Relaxed structures from a DFT study of the etch step *AlF3 + HCl(g) → *AlF3-Cl + H (on 1 O) (HCl splitting its H-Cl bond) on fluorinated α-Al2O3(1-102), with 8.2 terminal F and 8.2 bridging F per nm²

They can include metastable forms, forms that only their symmetry keeps from distorting, and reference structures, such as a clean host or a free molecule. Many lattices were held, and may come from another functional. Learned potentials proposed many of the starting structures, and made any amorphous part.

A slab (60 Al, 1 Cl, 40 F, 1 H and 70 O atoms), relaxed in r2SCAN+rVV10 with the first 60 atoms held:
172
Lattice="10.7983 0 0 0.6738 11.2722 0 0 0 27.5" pbc="T T F"
F 8.85 0.266 6
F 0.411 1.904 6.001
F 4.666 2.52 6.001
F 7.025 4.159 6.001
F 0.482 4.775 6.001
F 2.84 6.413 6.001
F 7.095 7.029 6
F 9.453 8.667 6.001
F 2.911 9.284 6.001
F 5.269 10.922 6.001
F 1.98 0.335 7.452
F 6.678 0.714 7.452
F 8.594 2.59 7.452
F 2.493 2.968 7.452
F 4.409 4.844 7.452
F 9.107 5.222 7.452
F 11.023 7.099 7.452
F 4.922 7.477 7.452
F 6.838 9.353 7.452
F 0.738 9.731 7.452
Al 8.525 0.551 7.565
Al 0.829 1.789 7.566
Al 4.34 2.805 7.566
Al 7.442 4.043 7.566
Al 10.954 5.06 7.566
Al 3.258 6.297 7.566
Al 6.769 7.314 7.565
Al 9.871 8.552 7.565
Al 2.585 9.569 7.565
Al 5.686 10.806 7.566
O 10.213 0.896 8.395
O 4.372 1.134 8.395
O 6.029 3.15 8.395
O 10.986 3.389 8.395
O 1.844 5.405 8.395
O 6.802 5.643 8.395
O 8.458 7.659 8.395
O 2.617 7.898 8.395
O 4.273 9.914 8.395
O 9.231 10.152 8.395
Al 2.865 0.33 9.176
Al 6.187 1.45 9.176
Al 9.479 2.585 9.176
Al 2.002 3.704 9.176
Al 5.295 4.839 9.176
Al 8.616 5.959 9.176
Al 1.11 7.094 9.176
Al 4.431 8.213 9.176
Al 7.724 9.348 9.176
Al 11.045 10.468 9.176
O 8.004 1.367 9.489
O 1.796 1.802 9.488
O 3.819 3.622 9.489
O 8.411 4.057 9.489
O 10.433 5.876 9.489
O 4.226 6.311 9.489
O 6.248 8.13 9.489
O 10.84 8.565 9.489
O 2.063 10.385 9.489
O 6.655 10.82 9.489
O 10.1 2.168 10.847
O 8.327 8.915 10.841
O 10.347 10.749 10.832
O 5.489 1.729 10.852
O 1.314 3.975 10.862
O 5.907 4.415 10.86
O 7.915 6.23 10.852
O 1.73 6.656 10.855
O 3.741 8.488 10.859
O 4.154 11.175 10.853
Al 8.592 0.932 11.191
Al 1.113 2.057 11.191
Al 4.409 3.185 11.197
Al 7.726 4.298 11.193
Al 11.025 5.435 11.191
Al 3.547 6.553 11.201
Al 6.824 7.691 11.188
Al 10.146 8.807 11.184
Al 2.655 9.952 11.189
Al 5.965 11.084 11.192
O 1.159 9.096 11.848
O 7.094 0.101 11.924
O 1.241 0.355 11.888
O 2.92 2.355 11.933
O 7.836 2.59 11.88
O 9.533 4.601 11.907
O 3.668 4.851 11.937
O 5.339 6.858 11.931
O 10.278 7.098 11.917
O 6.082 9.371 11.911
Al 3.026 0.635 12.644
Al 9.645 2.887 12.625
Al 5.491 5.145 12.645
Al 8.767 6.262 12.62
Al 1.288 7.432 12.618
Al 4.577 8.557 12.636
Al 7.89 9.66 12.606
Al 11.222 10.782 12.578
Al 6.376 1.767 12.653
Al 2.176 3.996 12.66
O 9.47 0.962 12.939
O 9.693 9.539 12.916
O 4.852 0.556 12.974
O 0.672 2.796 13.012
O 5.281 3.222 12.991
O 7.299 5.042 13.007
O 1.102 5.471 12.98
O 3.099 7.309 12.992
O 7.676 7.726 12.951
O 3.503 10.003 13.002
O 1.012 10.265 14.186
O 2.347 0.92 14.331
O 8.918 3.086 14.259
O 9.378 5.844 14.32
O 0.607 7.668 14.341
O 7.15 9.905 14.312
O 6.94 1.344 14.398
O 2.766 3.627 14.398
O 4.813 5.397 14.362
O 5.162 8.11 14.363
Al 5.428 0.136 14.639
Al 0.383 5.781 14.591
Al 6.984 7.989 14.608
Al 10.329 9.293 14.609
Al 8.878 1.245 14.66
Al 1.187 2.289 14.709
Al 4.603 3.484 14.66
Al 7.998 4.534 14.696
Al 3.738 6.873 14.651
Al 2.704 10.337 14.705
O 9.464 10.801 15.291
O 0.592 4.088 15.448
O 8.778 8.315 15.354
O 4.665 10.589 15.441
O 10.584 1.475 15.48
O 4.73 1.801 15.456
O 6.442 3.814 15.467
O 2.251 6.104 15.46
O 7.153 6.379 15.467
O 2.939 8.588 15.501
Al 8.101 9.943 16.013
Al 1.501 7.677 16.138
Al 6.47 2.101 16.204
H 10.723 3.944 16.153
Al 2.34 4.387 16.187
Al 5.789 5.419 16.242
Al 8.884 6.64 16.153
Al 4.66 8.941 16.221
Al 3.293 0.868 16.297
F 10.766 6.404 16.292
F 10.976 9.032 16.32
F 6.331 0.055 16.412
F 2.184 2.393 16.4
F 4.155 4.245 16.418
F 8.767 4.849 16.433
F 4.6 6.86 16.375
F 6.529 8.792 16.399
F 2.472 11.055 16.407
F 8.346 1.681 16.53
Al 10.094 1.153 17.133
F 8.748 9.747 17.637
F 1.931 4.772 17.738
F 9.264 7.411 17.732
F 6.237 2.399 17.798
F 6.25 5.435 17.82
F 4.314 9.074 17.82
F 3.804 0.852 17.855
F 1.21 7.903 17.876
F 10.88 10.874 17.868
Al 10.332 8.932 18.127
Cl 10.527 2.682 18.455
F 10.365 8.974 19.751

A slab (60 Al, 1 Cl, 40 F, 1 H and 70 O atoms), relaxed in r2SCAN+rVV10 with the first 60 atoms held:
172
Lattice="10.7983 0 0 0.6738 11.2722 0 0 0 27.5" pbc="T T F"
F 8.85 0.266 6
F 0.411 1.904 6.001
F 4.666 2.52 6.001
F 7.025 4.159 6.001
F 0.482 4.775 6.001
F 2.84 6.413 6.001
F 7.095 7.029 6
F 9.453 8.667 6.001
F 2.911 9.284 6.001
F 5.269 10.922 6.001
F 1.98 0.335 7.452
F 6.678 0.714 7.452
F 8.594 2.59 7.452
F 2.493 2.968 7.452
F 4.409 4.844 7.452
F 9.107 5.222 7.452
F 11.023 7.099 7.452
F 4.922 7.477 7.452
F 6.838 9.353 7.452
F 0.738 9.731 7.452
Al 8.525 0.551 7.565
Al 0.829 1.789 7.566
Al 4.34 2.805 7.566
Al 7.442 4.043 7.566
Al 10.954 5.06 7.566
Al 3.258 6.297 7.566
Al 6.769 7.314 7.565
Al 9.871 8.552 7.565
Al 2.585 9.569 7.565
Al 5.686 10.806 7.566
O 10.213 0.896 8.395
O 4.372 1.134 8.395
O 6.029 3.15 8.395
O 10.986 3.389 8.395
O 1.844 5.405 8.395
O 6.802 5.643 8.395
O 8.458 7.659 8.395
O 2.617 7.898 8.395
O 4.273 9.914 8.395
O 9.231 10.152 8.395
Al 2.865 0.33 9.176
Al 6.187 1.45 9.176
Al 9.479 2.585 9.176
Al 2.002 3.704 9.176
Al 5.295 4.839 9.176
Al 8.616 5.959 9.176
Al 1.11 7.094 9.176
Al 4.431 8.213 9.176
Al 7.724 9.348 9.176
Al 11.045 10.468 9.176
O 8.004 1.367 9.489
O 1.796 1.802 9.488
O 3.819 3.622 9.489
O 8.411 4.057 9.489
O 10.433 5.876 9.489
O 4.226 6.311 9.489
O 6.248 8.13 9.489
O 10.84 8.565 9.489
O 2.063 10.385 9.489
O 6.655 10.82 9.489
O 5.908 4.412 10.85
O 7.923 6.235 10.849
O 8.338 8.921 10.85
O 5.494 1.726 10.85
O 10.093 2.157 10.85
O 1.309 3.981 10.851
O 1.723 6.666 10.851
O 3.738 8.489 10.851
O 10.352 10.744 10.85
O 4.153 11.175 10.85
Al 8.592 0.93 11.191
Al 1.11 2.052 11.192
Al 4.407 3.184 11.191
Al 7.723 4.306 11.191
Al 11.021 5.439 11.191
Al 3.539 6.56 11.191
Al 6.836 7.693 11.191
Al 10.153 8.815 11.191
Al 2.651 9.947 11.191
Al 5.969 11.069 11.191
O 7.1 0.094 11.909
O 1.232 0.345 11.91
O 2.915 2.348 11.911
O 7.847 2.6 11.911
O 9.529 4.601 11.907
O 3.661 4.854 11.91
O 5.344 6.857 11.909
O 10.276 7.109 11.91
O 1.16 9.11 11.91
O 6.091 9.363 11.909
Al 3.039 0.64 12.628
Al 6.354 1.763 12.628
Al 9.651 2.897 12.629
Al 2.168 4.019 12.629
Al 5.468 5.15 12.628
Al 8.783 6.272 12.627
Al 1.283 7.404 12.63
Al 4.599 8.527 12.629
Al 7.897 9.659 12.628
Al 11.212 10.781 12.628
O 4.855 0.536 12.97
O 9.452 0.968 12.97
O 0.669 2.792 12.971
O 5.267 3.222 12.969
O 7.283 5.044 12.967
O 1.082 5.477 12.972
O 3.098 7.298 12.972
O 7.697 7.731 12.968
O 9.713 9.554 12.969
O 3.512 9.984 12.969
O 2.352 0.891 14.328
O 6.944 1.33 14.332
O 8.968 3.151 14.336
O 2.756 3.585 14.334
O 4.78 5.402 14.33
O 9.371 5.833 14.326
O 0.597 7.655 14.334
O 5.187 8.093 14.332
O 7.21 9.91 14.327
O 1.001 10.344 14.331
Al 5.469 0.107 14.645
Al 8.761 1.243 14.646
Al 1.279 2.358 14.644
Al 4.578 3.497 14.644
Al 7.897 4.624 14.644
Al 0.383 5.756 14.647
Al 3.71 6.873 14.647
Al 7.006 8.007 14.645
Al 10.323 9.127 14.645
Al 2.818 10.261 14.644
O 10.571 1.557 15.417
O 4.734 1.796 15.422
O 6.391 3.812 15.421
O 0.548 4.056 15.431
O 2.198 6.066 15.431
O 7.16 6.3 15.412
O 8.817 8.323 15.42
O 2.977 8.559 15.423
O 4.632 10.577 15.421
O 9.592 10.813 15.424
Al 3.32 0.903 16.247
Al 6.423 2.142 16.247
Al 9.929 3.161 16.249
Al 2.243 4.388 16.233
Al 5.75 5.414 16.245
Al 4.667 8.906 16.246
Al 11.279 11.161 16.25
Al 8.839 6.655 16.271
Al 1.563 7.671 16.253
Al 8.178 9.918 16.256
F 6.351 0.101 16.358
F 8.273 1.983 16.364
F 2.164 2.351 16.356
F 4.089 4.228 16.354
F 8.786 4.623 16.376
F 10.677 6.498 16.368
F 4.597 6.866 16.362
F 6.512 8.748 16.36
F 11.212 9.118 16.366
F 2.328 10.996 16.359
F 10.29 0.162 17.82
F 3.727 0.794 17.816
F 6.109 2.411 17.819
F 10.384 3.004 17.803
F 1.984 4.623 17.828
F 6.145 5.28 17.815
F 8.362 7.035 17.777
F 1.994 7.525 17.814
F 4.336 9.19 17.812
F 8.598 9.833 17.823
H 0.681 5.106 19.396
Cl 10.385 5.759 19.53

A slab (60 Al, 1 Cl, 40 F, 1 H and 70 O atoms), relaxed in r2SCAN+rVV10 with the first 60 atoms held:
172
Lattice="10.7983 0 0 0.6738 11.2722 0 0 0 27.5" pbc="T T F"
F 8.85 0.266 6
F 0.411 1.904 6.001
F 4.666 2.52 6.001
F 7.025 4.159 6.001
F 0.482 4.775 6.001
F 2.84 6.413 6.001
F 7.095 7.029 6
F 9.453 8.667 6.001
F 2.911 9.284 6.001
F 5.269 10.922 6.001
F 1.98 0.335 7.452
F 6.678 0.714 7.452
F 8.594 2.59 7.452
F 2.493 2.968 7.452
F 4.409 4.844 7.452
F 9.107 5.222 7.452
F 11.023 7.099 7.452
F 4.922 7.477 7.452
F 6.838 9.353 7.452
F 0.738 9.731 7.452
Al 8.525 0.551 7.565
Al 0.829 1.789 7.566
Al 4.34 2.805 7.566
Al 7.442 4.043 7.566
Al 10.954 5.06 7.566
Al 3.258 6.297 7.566
Al 6.769 7.314 7.565
Al 9.871 8.552 7.565
Al 2.585 9.569 7.565
Al 5.686 10.806 7.566
O 10.213 0.896 8.395
O 4.372 1.134 8.395
O 6.029 3.15 8.395
O 10.986 3.389 8.395
O 1.844 5.405 8.395
O 6.802 5.643 8.395
O 8.458 7.659 8.395
O 2.617 7.898 8.395
O 4.273 9.914 8.395
O 9.231 10.152 8.395
Al 2.865 0.33 9.176
Al 6.187 1.45 9.176
Al 9.479 2.585 9.176
Al 2.002 3.704 9.176
Al 5.295 4.839 9.176
Al 8.616 5.959 9.176
Al 1.11 7.094 9.176
Al 4.431 8.213 9.176
Al 7.724 9.348 9.176
Al 11.045 10.468 9.176
O 8.004 1.367 9.489
O 1.796 1.802 9.488
O 3.819 3.622 9.489
O 8.411 4.057 9.489
O 10.433 5.876 9.489
O 4.226 6.311 9.489
O 6.248 8.13 9.489
O 10.84 8.565 9.489
O 2.063 10.385 9.489
O 6.655 10.82 9.489
O 10.097 2.149 10.844
O 1.308 3.991 10.844
O 5.914 4.413 10.846
O 7.924 6.244 10.85
O 5.491 1.72 10.85
O 1.725 6.675 10.855
O 3.734 8.481 10.864
O 8.335 8.921 10.857
O 10.351 10.741 10.855
O 4.151 11.16 10.851
Al 8.585 0.93 11.193
Al 1.114 2.045 11.195
Al 4.41 3.18 11.189
Al 7.727 4.299 11.19
Al 11.022 5.443 11.188
Al 3.545 6.554 11.19
Al 6.831 7.695 11.193
Al 10.153 8.819 11.193
Al 2.656 9.951 11.196
Al 5.963 11.073 11.195
O 7.095 0.088 11.915
O 1.237 0.335 11.915
O 2.918 2.327 11.853
O 7.839 2.584 11.865
O 9.536 4.611 11.899
O 3.667 4.855 11.886
O 5.342 6.861 11.923
O 10.28 7.117 11.928
O 1.161 9.114 11.93
O 6.086 9.364 11.929
Al 3.029 0.663 12.639
Al 6.353 1.779 12.627
Al 9.674 2.892 12.604
Al 2.177 4.002 12.596
Al 5.475 5.134 12.623
Al 8.776 6.271 12.624
Al 1.288 7.401 12.629
Al 4.589 8.521 12.646
Al 7.89 9.662 12.633
Al 11.216 10.792 12.632
O 4.84 0.54 12.976
O 9.469 0.959 12.989
O 0.679 2.775 12.952
O 5.274 3.229 12.981
O 7.291 5.054 12.962
O 1.104 5.493 12.975
O 3.097 7.289 13.016
O 7.694 7.737 12.983
O 9.709 9.557 12.978
O 3.51 9.982 12.989
O 8.891 3.119 14.198
O 2.788 3.531 14.198
O 6.922 1.311 14.321
O 4.801 5.406 14.308
O 9.366 5.855 14.337
O 2.347 0.904 14.351
O 0.62 7.678 14.365
O 5.18 8.102 14.374
O 7.214 9.911 14.36
O 0.998 10.367 14.368
Al 5.461 0.123 14.638
Al 7.94 4.562 14.616
Al 0.399 5.658 14.634
Al 10.305 9.171 14.644
Al 8.777 1.339 14.654
Al 1.346 2.513 14.707
Al 4.493 3.543 14.669
Al 3.736 6.818 14.675
Al 7.001 7.995 14.653
Al 2.826 10.305 14.652
O 0.452 4.029 15.297
O 6.466 3.811 15.435
O 8.825 8.34 15.435
O 4.636 10.593 15.439
O 9.621 10.832 15.437
O 4.75 1.826 15.469
O 7.171 6.303 15.45
O 2.974 8.58 15.452
O 10.585 1.679 15.622
O 2.211 6.073 15.594
Al 1.502 7.746 16.064
Al 3.305 0.951 16.24
Al 6.447 2.142 16.179
Al 8.845 6.649 16.19
Al 4.687 8.918 16.213
Al 8.172 9.957 16.216
Al 11.291 11.228 16.247
F 8.22 1.87 16.294
Al 5.768 5.343 16.282
F 10.682 6.475 16.324
F 6.33 0.114 16.383
F 2.156 2.305 16.396
F 4.247 4.264 16.356
F 8.9 4.549 16.378
F 4.613 6.832 16.387
F 6.513 8.75 16.395
F 11.221 9.106 16.439
F 2.326 10.982 16.388
Al 10.274 3.334 16.6
Al 2.12 5.398 17.349
F 0.729 4.347 17.673
F 1.759 7.129 17.72
F 3.795 0.773 17.799
F 6.303 5.287 17.833
F 8.671 6.854 17.807
F 4.25 9.062 17.789
F 8.577 9.837 17.798
F 10.36 0.145 17.86
F 6.53 2.455 17.86
H 7.906 2.72 18.307
F 3.206 5.026 18.499
Cl 9.258 2.889 18.657

A slab (60 Al, 1 Cl, 40 F, 1 H and 70 O atoms), relaxed in r2SCAN+rVV10 with the first 60 atoms held:
172
Lattice="10.7983 0 0 0.6738 11.2722 0 0 0 27.5" pbc="T T F"
F 8.85 0.266 6
F 0.411 1.904 6.001
F 4.666 2.52 6.001
F 7.025 4.159 6.001
F 0.482 4.775 6.001
F 2.84 6.413 6.001
F 7.095 7.029 6
F 9.453 8.667 6.001
F 2.911 9.284 6.001
F 5.269 10.922 6.001
F 1.98 0.335 7.452
F 6.678 0.714 7.452
F 8.594 2.59 7.452
F 2.493 2.968 7.452
F 4.409 4.844 7.452
F 9.107 5.222 7.452
F 11.023 7.099 7.452
F 4.922 7.477 7.452
F 6.838 9.353 7.452
F 0.738 9.731 7.452
Al 8.525 0.551 7.565
Al 0.829 1.789 7.566
Al 4.34 2.805 7.566
Al 7.442 4.043 7.566
Al 10.954 5.06 7.566
Al 3.258 6.297 7.566
Al 6.769 7.314 7.565
Al 9.871 8.552 7.565
Al 2.585 9.569 7.565
Al 5.686 10.806 7.566
O 10.213 0.896 8.395
O 4.372 1.134 8.395
O 6.029 3.15 8.395
O 10.986 3.389 8.395
O 1.844 5.405 8.395
O 6.802 5.643 8.395
O 8.458 7.659 8.395
O 2.617 7.898 8.395
O 4.273 9.914 8.395
O 9.231 10.152 8.395
Al 2.865 0.33 9.176
Al 6.187 1.45 9.176
Al 9.479 2.585 9.176
Al 2.002 3.704 9.176
Al 5.295 4.839 9.176
Al 8.616 5.959 9.176
Al 1.11 7.094 9.176
Al 4.431 8.213 9.176
Al 7.724 9.348 9.176
Al 11.045 10.468 9.176
O 8.004 1.367 9.489
O 1.796 1.802 9.488
O 3.819 3.622 9.489
O 8.411 4.057 9.489
O 10.433 5.876 9.489
O 4.226 6.311 9.489
O 6.248 8.13 9.489
O 10.84 8.565 9.489
O 2.063 10.385 9.489
O 6.655 10.82 9.489
O 10.099 2.158 10.846
O 7.917 6.241 10.85
O 10.346 10.742 10.847
O 5.488 1.722 10.852
O 1.31 3.978 10.853
O 5.904 4.415 10.851
O 1.724 6.654 10.854
O 3.739 8.491 10.853
O 8.338 8.924 10.856
O 4.154 11.175 10.854
Al 8.587 0.925 11.19
Al 1.115 2.047 11.189
Al 4.41 3.181 11.192
Al 7.721 4.308 11.187
Al 11.017 5.438 11.191
Al 3.54 6.562 11.194
Al 6.836 7.702 11.196
Al 10.154 8.81 11.194
Al 2.648 9.948 11.191
Al 5.97 11.072 11.194
O 7.097 0.095 11.92
O 1.236 0.349 11.903
O 2.917 2.35 11.926
O 7.833 2.591 11.869
O 9.525 4.607 11.898
O 3.663 4.854 11.919
O 5.343 6.862 11.912
O 10.27 7.101 11.908
O 1.156 9.094 11.867
O 6.093 9.369 11.919
Al 3.036 0.632 12.638
Al 6.369 1.762 12.638
Al 9.645 2.892 12.593
Al 2.166 4.016 12.623
Al 5.474 5.158 12.623
Al 8.776 6.276 12.63
Al 1.278 7.408 12.626
Al 4.593 8.541 12.628
Al 7.913 9.663 12.642
Al 11.207 10.772 12.611
O 4.856 0.542 12.985
O 9.456 0.959 12.96
O 0.667 2.802 12.978
O 5.274 3.222 12.97
O 7.283 5.053 12.968
O 1.078 5.456 12.985
O 3.097 7.303 12.975
O 7.696 7.739 12.983
O 9.712 9.562 12.999
O 3.511 9.995 12.986
O 8.913 3.129 14.212
O 1.025 10.287 14.225
O 2.345 0.908 14.35
O 4.787 5.406 14.332
O 0.597 7.625 14.306
O 5.181 8.105 14.331
O 7.222 9.932 14.35
O 6.957 1.336 14.365
O 2.746 3.603 14.36
O 9.366 5.836 14.351
Al 1.238 2.354 14.642
Al 4.599 3.501 14.635
Al 7.93 4.567 14.624
Al 3.724 6.887 14.641
Al 5.464 0.113 14.656
Al 8.824 1.304 14.654
Al 0.384 5.767 14.651
Al 6.999 8.036 14.654
Al 10.423 9.183 14.696
Al 2.748 10.274 14.661
O 10.556 1.626 15.424
O 4.727 1.807 15.423
O 6.391 3.82 15.412
O 2.222 6.063 15.433
O 7.183 6.321 15.423
O 8.832 8.379 15.431
O 4.607 10.592 15.449
O 2.976 8.568 15.457
O 0.551 4.056 15.564
O 9.672 10.914 15.595
Al 2.311 4.381 16.142
Al 3.301 0.914 16.221
Al 6.439 2.14 16.211
Al 5.783 5.431 16.225
Al 8.868 6.707 16.181
F 8.779 4.483 16.335
Al 1.59 7.659 16.28
Al 4.66 8.924 16.256
F 11.207 8.958 16.34
Al 8.224 9.967 16.258
F 6.343 0.118 16.372
F 8.292 2.046 16.404
F 2.165 2.378 16.375
F 4.109 4.226 16.365
F 10.693 6.454 16.355
F 4.604 6.857 16.361
F 6.484 8.733 16.359
F 2.203 11.102 16.389
Al 10.053 3.191 16.623
Al 10.51 0.263 16.744
F 10.446 1.836 17.715
F 3.649 0.828 17.815
F 6.133 2.407 17.795
F 2.085 4.55 17.82
F 6.15 5.279 17.808
F 8.552 6.851 17.776
F 1.98 7.34 17.836
F 4.309 9.165 17.83
F 8.428 9.805 17.866
F 11.05 10.656 18.115
H 0.866 4.538 18.395
Cl 10.298 4.412 18.643

A slab (60 Al, 1 Cl, 40 F, 1 H and 70 O atoms), relaxed in r2SCAN+rVV10 with the first 60 atoms held:
172
Lattice="10.7983 0 0 0.6738 11.2722 0 0 0 27.5" pbc="T T F"
F 8.85 0.266 6
F 0.411 1.904 6.001
F 4.666 2.52 6.001
F 7.025 4.159 6.001
F 0.482 4.775 6.001
F 2.84 6.413 6.001
F 7.095 7.029 6
F 9.453 8.667 6.001
F 2.911 9.284 6.001
F 5.269 10.922 6.001
F 1.98 0.335 7.452
F 6.678 0.714 7.452
F 8.594 2.59 7.452
F 2.493 2.968 7.452
F 4.409 4.844 7.452
F 9.107 5.222 7.452
F 11.023 7.099 7.452
F 4.922 7.477 7.452
F 6.838 9.353 7.452
F 0.738 9.731 7.452
Al 8.525 0.551 7.565
Al 0.829 1.789 7.566
Al 4.34 2.805 7.566
Al 7.442 4.043 7.566
Al 10.954 5.06 7.566
Al 3.258 6.297 7.566
Al 6.769 7.314 7.565
Al 9.871 8.552 7.565
Al 2.585 9.569 7.565
Al 5.686 10.806 7.566
O 10.213 0.896 8.395
O 4.372 1.134 8.395
O 6.029 3.15 8.395
O 10.986 3.389 8.395
O 1.844 5.405 8.395
O 6.802 5.643 8.395
O 8.458 7.659 8.395
O 2.617 7.898 8.395
O 4.273 9.914 8.395
O 9.231 10.152 8.395
Al 2.865 0.33 9.176
Al 6.187 1.45 9.176
Al 9.479 2.585 9.176
Al 2.002 3.704 9.176
Al 5.295 4.839 9.176
Al 8.616 5.959 9.176
Al 1.11 7.094 9.176
Al 4.431 8.213 9.176
Al 7.724 9.348 9.176
Al 11.045 10.468 9.176
O 8.004 1.367 9.489
O 1.796 1.802 9.488
O 3.819 3.622 9.489
O 8.411 4.057 9.489
O 10.433 5.876 9.489
O 4.226 6.311 9.489
O 6.248 8.13 9.489
O 10.84 8.565 9.489
O 2.063 10.385 9.489
O 6.655 10.82 9.489
O 10.093 2.16 10.848
O 1.309 3.981 10.849
O 10.347 10.741 10.846
O 5.494 1.727 10.852
O 5.907 4.413 10.852
O 7.919 6.237 10.853
O 1.723 6.657 10.852
O 3.74 8.488 10.852
O 8.338 8.921 10.855
O 4.158 11.174 10.85
Al 8.591 0.927 11.188
Al 1.111 2.048 11.188
Al 4.408 3.183 11.191
Al 7.723 4.311 11.192
Al 11.018 5.442 11.193
Al 3.538 6.565 11.193
Al 6.835 7.7 11.196
Al 10.153 8.81 11.194
Al 2.65 9.943 11.189
Al 5.973 11.066 11.193
O 7.098 0.096 11.912
O 1.235 0.346 11.898
O 2.916 2.349 11.917
O 7.844 2.604 11.912
O 9.525 4.605 11.914
O 3.664 4.857 11.914
O 5.343 6.86 11.914
O 10.269 7.103 11.906
O 1.156 9.093 11.864
O 6.093 9.363 11.914
Al 3.04 0.626 12.625
Al 6.356 1.762 12.63
Al 9.647 2.896 12.62
Al 2.166 4.025 12.616
Al 5.468 5.157 12.626
Al 8.78 6.281 12.636
Al 1.276 7.412 12.631
Al 4.596 8.535 12.634
Al 7.913 9.66 12.64
Al 11.213 10.762 12.609
O 9.447 0.961 12.948
O 4.857 0.538 12.976
O 0.668 2.798 12.962
O 5.269 3.224 12.973
O 7.281 5.05 12.974
O 1.078 5.466 12.978
O 3.096 7.303 12.977
O 7.696 7.735 12.985
O 9.713 9.566 13.003
O 3.514 9.988 12.978
O 1.03 10.279 14.221
O 2.362 0.892 14.33
O 6.955 1.331 14.344
O 8.968 3.153 14.329
O 2.748 3.598 14.339
O 4.782 5.407 14.336
O 0.586 7.632 14.311
O 5.182 8.102 14.34
O 7.212 9.925 14.331
O 9.361 5.838 14.353
Al 5.461 0.099 14.649
Al 8.787 1.2 14.622
Al 1.291 2.347 14.607
Al 4.58 3.507 14.639
Al 7.896 4.624 14.643
Al 0.386 5.783 14.65
Al 3.711 6.885 14.65
Al 7.006 8.04 14.661
Al 10.423 9.194 14.719
Al 2.752 10.268 14.654
O 10.571 1.565 15.312
O 4.729 1.803 15.418
O 6.39 3.821 15.42
O 2.208 6.065 15.442
O 7.176 6.314 15.433
O 8.827 8.377 15.449
O 4.604 10.589 15.447
O 0.537 4.057 15.475
O 2.972 8.568 15.46
O 9.661 10.889 15.59
Al 3.306 0.91 16.228
Al 6.422 2.137 16.213
Al 9.916 3.15 16.19
Al 2.26 4.386 16.201
Al 5.76 5.427 16.245
Al 8.865 6.708 16.233
F 2.151 2.359 16.337
Al 1.59 7.66 16.312
Al 4.66 8.921 16.258
Al 8.231 9.949 16.311
F 6.347 0.11 16.36
F 8.281 2.008 16.364
F 4.088 4.227 16.362
F 8.787 4.54 16.395
F 10.681 6.452 16.376
F 4.6 6.862 16.37
F 6.492 8.747 16.366
F 11.213 8.97 16.371
F 2.202 11.131 16.398
Al 10.552 0.393 16.754
F 10.431 2.12 17.546
F 3.662 0.842 17.817
F 6.145 2.398 17.798
F 1.95 4.516 17.814
F 6.15 5.271 17.818
F 8.47 6.963 17.792
F 4.315 9.189 17.827
F 2.022 7.373 17.858
F 8.447 9.851 17.92
F 11.021 10.864 18.151
H 0.513 4.624 19.024
Cl 10.024 4.633 19.109
